Relaxed structures from a DFT study of S on Sn's site in free-standing monolayer 1T-SnS2

They can include metastable forms and reference structures, such as a clean host or a free molecule. Learned potentials proposed many of the starting structures, and made any amorphous part.

A slab (S73Sn35, charge +1, net moment 1 μB), relaxed in rev-vdW-DF2:
108
Lattice="22.0974 0 0 -11.0487 19.1369 0 0 0 19" pbc="T T F"
S 9.979 15.443 7.675
S 9.44 13.485 7.902
S 1.64 1.106 8.027
S 9.167 1.051 8.134
S 20.386 1.153 8.063
S 3.651 4.238 8.121
S 7.338 4.223 8.118
S -0.016 4.344 8.134
S 5.524 7.431 8.099
S 9.219 7.417 8.131
S 1.846 7.468 8.126
S 0.003 10.644 8.14
S 7.408 10.617 8.08
S 3.703 10.651 8.099
S 1.846 13.847 8.122
S 5.551 13.887 8.107
S -0.018 17.017 8.138
S 5.398 1.004 8.163
S 12.891 1.075 8.172
S 11.043 4.242 8.157
S 14.727 4.256 8.196
S 18.403 4.261 8.194
S 12.912 7.419 8.196
S 16.574 7.437 8.201
S -1.853 7.468 8.167
S -3.683 10.635 8.19
S 11.137 10.559 8.19
S 14.746 10.616 8.232
S -5.519 13.801 8.232
S -1.843 13.819 8.16
S -3.711 16.987 8.158
S 3.655 17.053 8.161
S 16.618 1.099 8.258
S 12.971 13.884 8.327
S -7.426 16.928 8.253
S 7.276 17.188 8.282
S -0.042 0.33 9.022
Sn 11.021 0.002 9.631
Sn 5.485 3.165 9.6
Sn 9.179 3.179 9.617
Sn 1.797 3.259 9.634
Sn 0.005 6.43 9.633
Sn 3.682 6.393 9.602
Sn 7.354 6.357 9.596
Sn 9.228 9.53 9.61
Sn 1.858 9.589 9.604
Sn 5.532 9.56 9.573
Sn 7.339 12.727 9.558
Sn 0.015 12.766 9.621
Sn 3.686 12.773 9.577
Sn -1.833 15.947 9.637
Sn 1.824 15.965 9.627
Sn 5.472 15.997 9.635
Sn -3.715 19.122 9.626
Sn 14.696 0.022 9.694
Sn 12.868 3.191 9.667
Sn 16.55 3.219 9.699
Sn -1.823 3.274 9.667
Sn -3.678 6.398 9.677
Sn 11.042 6.356 9.652
Sn 14.728 6.364 9.691
Sn -5.5 9.548 9.694
Sn 12.913 9.509 9.712
Sn -1.828 9.582 9.651
Sn -7.31 12.698 9.748
Sn -3.652 12.747 9.681
Sn 11.133 12.677 9.714
Sn -5.477 15.924 9.697
Sn -7.419 19.048 9.735
Sn 18.327 0.023 9.879
Sn 9.127 16.197 9.926
Sn -9.019 15.855 9.997
S 3.613 2.107 11.082
S 7.318 2.114 11.092
S 11.006 2.119 11.119
S -0.004 2.218 11.094
S 5.504 5.303 11.078
S 9.171 5.3 11.105
S 1.852 5.354 11.117
S 0.031 8.533 11.121
S 3.705 8.527 11.08
S 7.355 8.502 11.069
S -1.8 11.698 11.142
S 1.875 11.71 11.088
S 5.543 11.708 11.055
S 9.18 11.681 11.068
S 7.397 14.837 11.061
S 0.018 14.885 11.116
S 3.693 14.875 11.099
S 11.002 14.877 11.147
S -9.293 18.049 11.057
S -1.863 18.074 11.112
S 1.797 18.074 11.133
S 14.702 2.138 11.174
S 18.434 2.195 11.185
S 12.866 5.304 11.161
S 16.576 5.329 11.178
S -1.824 5.357 11.157
S -3.654 8.508 11.167
S 11.023 8.473 11.153
S 14.748 8.483 11.191
S -5.472 11.655 11.201
S 12.904 11.654 11.226
S -3.635 14.878 11.162
S -5.514 18.056 11.16
S 5.419 18.062 11.243
S 9.222 18.244 11.185
S -7.218 14.791 11.325

A slab (S73Sn35), relaxed in r2SCAN+rVV10:
108
Lattice="21.931 0 0 -10.9655 18.9928 0 0 0 19" pbc="T T F"
S 5.445 1.045 8.037
S 9.127 1.048 8.032
S 12.802 1.048 8.03
S 16.486 1.045 8.034
S 0.001 4.213 8.049
S 3.627 4.192 8.037
S 7.301 4.215 8.022
S 10.965 4.217 8.019
S 14.63 4.215 8.021
S 18.304 4.194 8.035
S -1.821 7.381 8.047
S 1.82 7.38 8.047
S 5.472 7.38 8.03
S 9.135 7.388 8.018
S 12.797 7.388 8.019
S 16.459 7.381 8.032
S -3.652 10.554 8.046
S 3.651 10.553 8.043
S 7.309 10.563 8.029
S 10.966 10.563 8.021
S 14.622 10.564 8.032
S -5.484 13.726 8.048
S 1.828 13.718 8.049
S 5.484 13.725 8.044
S 9.149 13.756 8.034
S 12.784 13.755 8.036
S -3.664 16.879 8.049
S -0.001 16.879 8.044
S 3.663 16.88 8.044
S 7.317 16.887 8.046
S 1.72 0.992 8.078
S 20.211 0.994 8.075
S -0.001 10.55 8.051
S -1.83 13.718 8.052
S -7.317 16.887 8.051
S 10.966 17.006 8.075
S 0.002 0.001 9.494
Sn 7.293 -0.001 9.503
Sn 10.966 0 9.499
Sn 14.638 -0.001 9.499
Sn -1.802 3.13 9.514
Sn 1.802 3.131 9.516
Sn 5.471 3.159 9.49
Sn 9.134 3.163 9.485
Sn 12.797 3.163 9.484
Sn 16.461 3.158 9.487
Sn -3.646 6.316 9.502
Sn 0 6.321 9.52
Sn 3.646 6.316 9.501
Sn 7.306 6.329 9.484
Sn 10.966 6.331 9.48
Sn 14.625 6.328 9.485
Sn -5.483 9.496 9.5
Sn -1.828 9.492 9.515
Sn 1.828 9.492 9.514
Sn 5.482 9.497 9.497
Sn 9.138 9.501 9.483
Sn 12.793 9.501 9.485
Sn -7.319 12.677 9.503
Sn -3.659 12.663 9.516
Sn 0 12.662 9.517
Sn 3.659 12.664 9.512
Sn 7.319 12.678 9.499
Sn 10.965 12.676 9.488
Sn -5.492 15.832 9.521
Sn -1.831 15.829 9.516
Sn 1.831 15.83 9.513
Sn 5.492 15.832 9.516
Sn -9.156 15.867 9.516
Sn 9.155 15.868 9.514
Sn -7.352 18.987 9.517
Sn 7.354 18.987 9.514
S 9.137 5.275 10.947
S 12.794 5.275 10.947
S 10.965 8.443 10.947
S 0 2.02 10.952
S 3.647 2.106 10.966
S 7.304 2.113 10.956
S 10.966 2.114 10.953
S 14.628 2.113 10.954
S 18.283 2.106 10.964
S -1.821 5.251 10.976
S 1.822 5.253 10.977
S 5.482 5.269 10.955
S 16.449 5.268 10.955
S -3.658 8.432 10.969
S 0 8.436 10.98
S 3.658 8.432 10.967
S 7.314 8.44 10.952
S 14.617 8.439 10.954
S -5.492 11.609 10.97
S -1.83 11.605 10.98
S 1.831 11.605 10.978
S 5.492 11.609 10.966
S 9.143 11.611 10.953
S 12.787 11.611 10.955
S -7.328 14.79 10.978
S -3.66 14.775 10.982
S 0.001 14.775 10.979
S 3.66 14.775 10.977
S 7.327 14.789 10.974
S 10.965 14.781 10.965
S -5.506 17.944 10.979
S -1.834 17.945 10.969
S 1.835 17.944 10.967
S 5.506 17.944 10.974
S -9.217 17.984 10.952
S 9.214 17.982 10.951

A slab (S73Sn35), relaxed in rev-vdW-DF2:
108
Lattice="22.0974 0 0 -11.0487 19.1369 0 0 0 19" pbc="T T F"
S 5.481 1.052 8.025
S 9.195 1.054 8.016
S 12.901 1.054 8.012
S 16.616 1.052 8.017
S 0.001 4.243 8.039
S 3.651 4.221 8.025
S 7.354 4.246 8.006
S 11.047 4.248 7.999
S 14.742 4.247 8.001
S 18.447 4.221 8.02
S -1.832 7.437 8.032
S 1.833 7.437 8.034
S 5.51 7.436 8.016
S 9.202 7.444 8
S 12.894 7.445 7.998
S 16.587 7.437 8.013
S -3.678 10.635 8.029
S 0 10.63 8.036
S 3.678 10.634 8.029
S 7.363 10.645 8.014
S 11.048 10.644 8.003
S 14.734 10.647 8.014
S -5.524 13.832 8.034
S -1.843 13.822 8.037
S 1.842 13.821 8.035
S 5.524 13.831 8.03
S 9.219 13.864 8.02
S 12.879 13.865 8.022
S -7.374 17.016 8.04
S -3.692 17.006 8.034
S -0.001 17.005 8.029
S 3.691 17.005 8.029
S 7.374 17.015 8.034
S 1.727 0.997 8.066
S 20.373 0.997 8.061
S 11.05 17.144 8.063
S 0 0 9.496
Sn 7.347 -0.001 9.506
Sn 11.049 -0.001 9.499
Sn 14.75 -0.001 9.5
Sn -1.813 3.151 9.519
Sn 1.812 3.151 9.523
Sn 5.511 3.182 9.493
Sn 9.203 3.187 9.484
Sn 12.894 3.187 9.48
Sn 16.586 3.182 9.485
Sn -3.672 6.363 9.502
Sn 0 6.368 9.525
Sn 3.672 6.363 9.507
Sn 7.361 6.377 9.485
Sn 11.049 6.379 9.476
Sn 14.736 6.377 9.48
Sn -5.524 9.569 9.499
Sn -1.842 9.565 9.518
Sn 1.841 9.565 9.518
Sn 5.523 9.569 9.5
Sn 9.207 9.574 9.483
Sn 12.89 9.574 9.482
Sn -7.374 12.775 9.504
Sn -3.686 12.76 9.518
Sn 0 12.758 9.52
Sn 3.686 12.76 9.516
Sn 7.374 12.775 9.502
Sn 11.048 12.773 9.488
Sn -1.845 15.949 9.518
Sn 1.845 15.949 9.515
Sn -9.227 15.992 9.521
Sn -5.534 15.953 9.526
Sn 5.534 15.953 9.519
Sn 9.226 15.992 9.518
Sn -7.414 19.132 9.523
Sn 7.414 19.132 9.515
S -0.002 2.023 10.973
S 3.674 2.121 10.99
S 7.36 2.131 10.976
S 11.05 2.132 10.969
S 14.739 2.131 10.969
S 18.422 2.121 10.983
S -1.835 5.288 10.997
S 1.834 5.289 11
S 5.525 5.308 10.976
S 9.207 5.316 10.963
S 12.891 5.315 10.96
S 16.572 5.307 10.97
S -3.686 8.495 10.986
S -0.001 8.499 11.001
S 3.686 8.496 10.989
S 7.37 8.504 10.97
S 11.049 8.506 10.962
S 14.727 8.502 10.968
S -5.535 11.697 10.987
S -1.844 11.693 11
S 1.845 11.694 10.999
S 5.535 11.698 10.986
S 9.214 11.699 10.972
S 12.882 11.698 10.973
S -7.386 14.904 10.999
S -3.688 14.887 11.002
S 0.001 14.888 10.999
S 3.688 14.888 10.998
S 7.385 14.905 10.995
S 11.048 14.894 10.985
S -9.297 18.125 10.974
S -5.552 18.081 11.001
S -1.848 18.082 10.988
S 1.85 18.082 10.985
S 5.551 18.081 10.993
S 9.295 18.125 10.97

A slab (S73Sn35, charge -1, net moment 1 μB), relaxed in rev-vdW-DF2:
108
Lattice="22.0974 0 0 -11.0487 19.1369 0 0 0 19" pbc="T T F"
S 11.049 16.764 7.823
S 9.178 1.058 7.948
S 12.919 1.058 7.946
S 11.048 4.24 7.947
S -5.522 13.825 7.944
S -1.842 13.826 7.947
S 1.841 13.826 7.946
S 5.522 13.824 7.942
S -0.001 17.011 7.937
S 3.697 17.012 7.949
S 5.413 1.057 8.021
S 16.686 1.057 8.018
S 7.329 4.236 7.976
S 14.768 4.236 7.974
S 5.5 7.423 7.983
S 9.197 7.426 7.956
S 12.9 7.427 7.955
S 16.597 7.423 7.981
S -1.829 7.456 8.017
S 1.83 7.455 8.018
S -3.68 10.634 7.961
S 0 10.636 7.974
S 3.679 10.634 7.962
S 7.356 10.612 7.955
S 11.049 10.618 7.951
S 14.742 10.613 7.955
S 9.193 13.805 7.958
S 12.905 13.806 7.959
S -7.365 17.04 7.964
S -3.697 17.013 7.952
S 7.366 17.039 7.962
S 1.631 1.099 8.07
S 20.468 1.098 8.069
S 3.619 4.224 8.062
S 18.48 4.224 8.06
S 0 4.313 8.101
S 0.001 0.189 9.191
Sn 9.195 3.18 9.431
Sn 12.903 3.18 9.429
Sn 11.049 6.369 9.43
Sn 14.739 6.368 9.45
Sn -5.529 9.574 9.447
Sn 5.529 9.574 9.448
Sn 9.209 9.567 9.435
Sn 12.889 9.567 9.435
Sn -3.696 12.771 9.431
Sn 0 12.773 9.435
Sn 3.695 12.771 9.43
Sn 7.381 12.766 9.436
Sn 11.049 12.773 9.432
Sn 14.716 12.766 9.437
Sn -5.556 15.947 9.44
Sn 5.556 15.947 9.437
Sn -1.852 15.955 9.427
Sn 1.852 15.955 9.425
Sn 9.256 15.998 9.438
Sn 12.841 15.998 9.438
Sn -3.716 19.126 9.446
Sn 0 19.132 9.418
Sn 3.717 19.126 9.443
Sn 5.488 3.176 9.495
Sn 16.61 3.176 9.492
Sn -3.675 6.39 9.499
Sn 0 6.417 9.545
Sn 3.675 6.39 9.501
Sn 7.358 6.369 9.452
Sn -1.848 9.589 9.466
Sn 1.848 9.589 9.467
Sn -7.437 19.081 9.571
Sn 7.438 19.081 9.568
Sn -1.785 3.229 9.656
Sn 1.785 3.229 9.657
S 7.369 2.117 10.933
S 11.049 2.118 10.903
S 14.729 2.116 10.93
S 9.212 5.302 10.919
S 12.886 5.301 10.918
S 7.371 8.497 10.927
S 11.049 8.485 10.915
S 14.726 8.496 10.926
S -5.531 11.702 10.918
S -1.847 11.723 10.927
S 1.847 11.723 10.926
S 5.531 11.702 10.918
S 9.215 11.672 10.921
S 12.882 11.672 10.921
S -7.377 14.876 10.911
S -3.685 14.89 10.913
S 0 14.9 10.91
S 3.685 14.89 10.911
S 7.376 14.875 10.909
S 11.049 14.852 10.938
S -9.224 18.034 10.932
S 9.222 18.033 10.932
S -1.836 18.078 10.908
S 1.838 18.078 10.906
S 3.686 2.107 11.016
S 18.411 2.107 11.014
S 5.537 5.318 10.964
S 16.561 5.318 10.962
S -1.873 5.407 11.047
S 1.872 5.407 11.048
S -3.701 8.543 10.954
S 3.7 8.543 10.955
S 0 8.563 10.978
S -5.498 18.054 10.959
S 5.498 18.054 10.956
S 0 2.349 11.177

A slab (S73Sn35, charge -2), relaxed in rev-vdW-DF2:
108
Lattice="22.0974 0 0 -11.0487 19.1369 0 0 0 19" pbc="T T F"
S 11.049 16.514 7.655
S 9.177 1.06 7.946
S 12.921 1.06 7.947
S 7.343 10.578 7.943
S 11.049 10.588 7.929
S 14.754 10.577 7.943
S 9.16 13.748 7.902
S 12.937 13.748 7.901
S -5.51 13.82 7.908
S -1.837 13.829 7.929
S 1.837 13.829 7.93
S 5.51 13.821 7.909
S -3.693 17.02 7.929
S 0 17.016 7.925
S 3.693 17.02 7.93
S -7.357 17.064 7.908
S 7.357 17.064 7.909
S 5.411 1.074 8.024
S 16.686 1.074 8.026
S 7.325 4.235 7.997
S 11.049 4.235 7.96
S 14.772 4.235 7.998
S 5.496 7.416 8.001
S 9.195 7.413 7.965
S 12.903 7.412 7.966
S 16.601 7.416 8.002
S -1.824 7.464 8.048
S 1.824 7.464 8.047
S -3.678 10.632 7.959
S 0 10.637 7.979
S 3.677 10.632 7.958
S 1.626 1.193 8.109
S 20.47 1.193 8.108
S 3.628 4.24 8.107
S 18.469 4.24 8.109
S -0.001 4.343 8.172
S -0.002 0.256 9.154
Sn 9.284 15.997 9.328
Sn 12.813 15.997 9.328
Sn 9.191 3.178 9.441
Sn 12.906 3.178 9.442
Sn 11.049 6.364 9.443
Sn 5.531 9.572 9.45
Sn 9.208 9.563 9.431
Sn 12.889 9.563 9.431
Sn -3.701 12.777 9.409
Sn 0 12.778 9.424
Sn 3.701 12.777 9.409
Sn 7.387 12.758 9.406
Sn 11.049 12.772 9.376
Sn 14.71 12.758 9.405
Sn -5.575 15.95 9.394
Sn 5.576 15.95 9.396
Sn -1.858 15.958 9.408
Sn 1.858 15.958 9.409
Sn -3.729 19.129 9.436
Sn 0 19.133 9.413
Sn 3.729 19.129 9.438
Sn 5.478 3.179 9.525
Sn 16.619 3.179 9.527
Sn -3.678 6.394 9.53
Sn 3.678 6.394 9.529
Sn 7.357 6.365 9.472
Sn 14.74 6.365 9.474
Sn -1.852 9.594 9.476
Sn 1.852 9.593 9.476
Sn 16.566 9.572 9.45
Sn 0 6.423 9.598
Sn -7.46 19.088 9.557
Sn 7.46 19.089 9.558
Sn -1.773 3.236 9.748
Sn 1.773 3.236 9.747
S -7.396 14.882 10.846
S 7.397 14.883 10.847
S 7.375 2.109 10.941
S 11.048 2.112 10.908
S 14.722 2.109 10.943
S 9.219 5.298 10.935
S 12.878 5.298 10.936
S 7.377 8.5 10.935
S 11.049 8.483 10.915
S 14.72 8.5 10.936
S -5.539 11.714 10.9
S -1.852 11.739 10.918
S 1.852 11.739 10.918
S 5.539 11.714 10.9
S 9.226 11.667 10.897
S 12.871 11.667 10.896
S 11.049 14.837 10.87
S -3.696 14.895 10.883
S 0 14.907 10.893
S 3.696 14.895 10.884
S -9.232 17.989 10.876
S -5.506 18.041 10.931
S 5.507 18.041 10.933
S 9.234 17.99 10.876
S -1.84 18.076 10.895
S 1.839 18.075 10.896
S 5.552 5.325 10.996
S 16.545 5.326 10.998
S -3.713 8.571 10.97
S 0 8.59 11.002
S 3.713 8.571 10.969
S 3.723 2.082 11.057
S 18.375 2.083 11.059
S -1.902 5.451 11.097
S 1.902 5.45 11.096
S 0 2.549 11.345
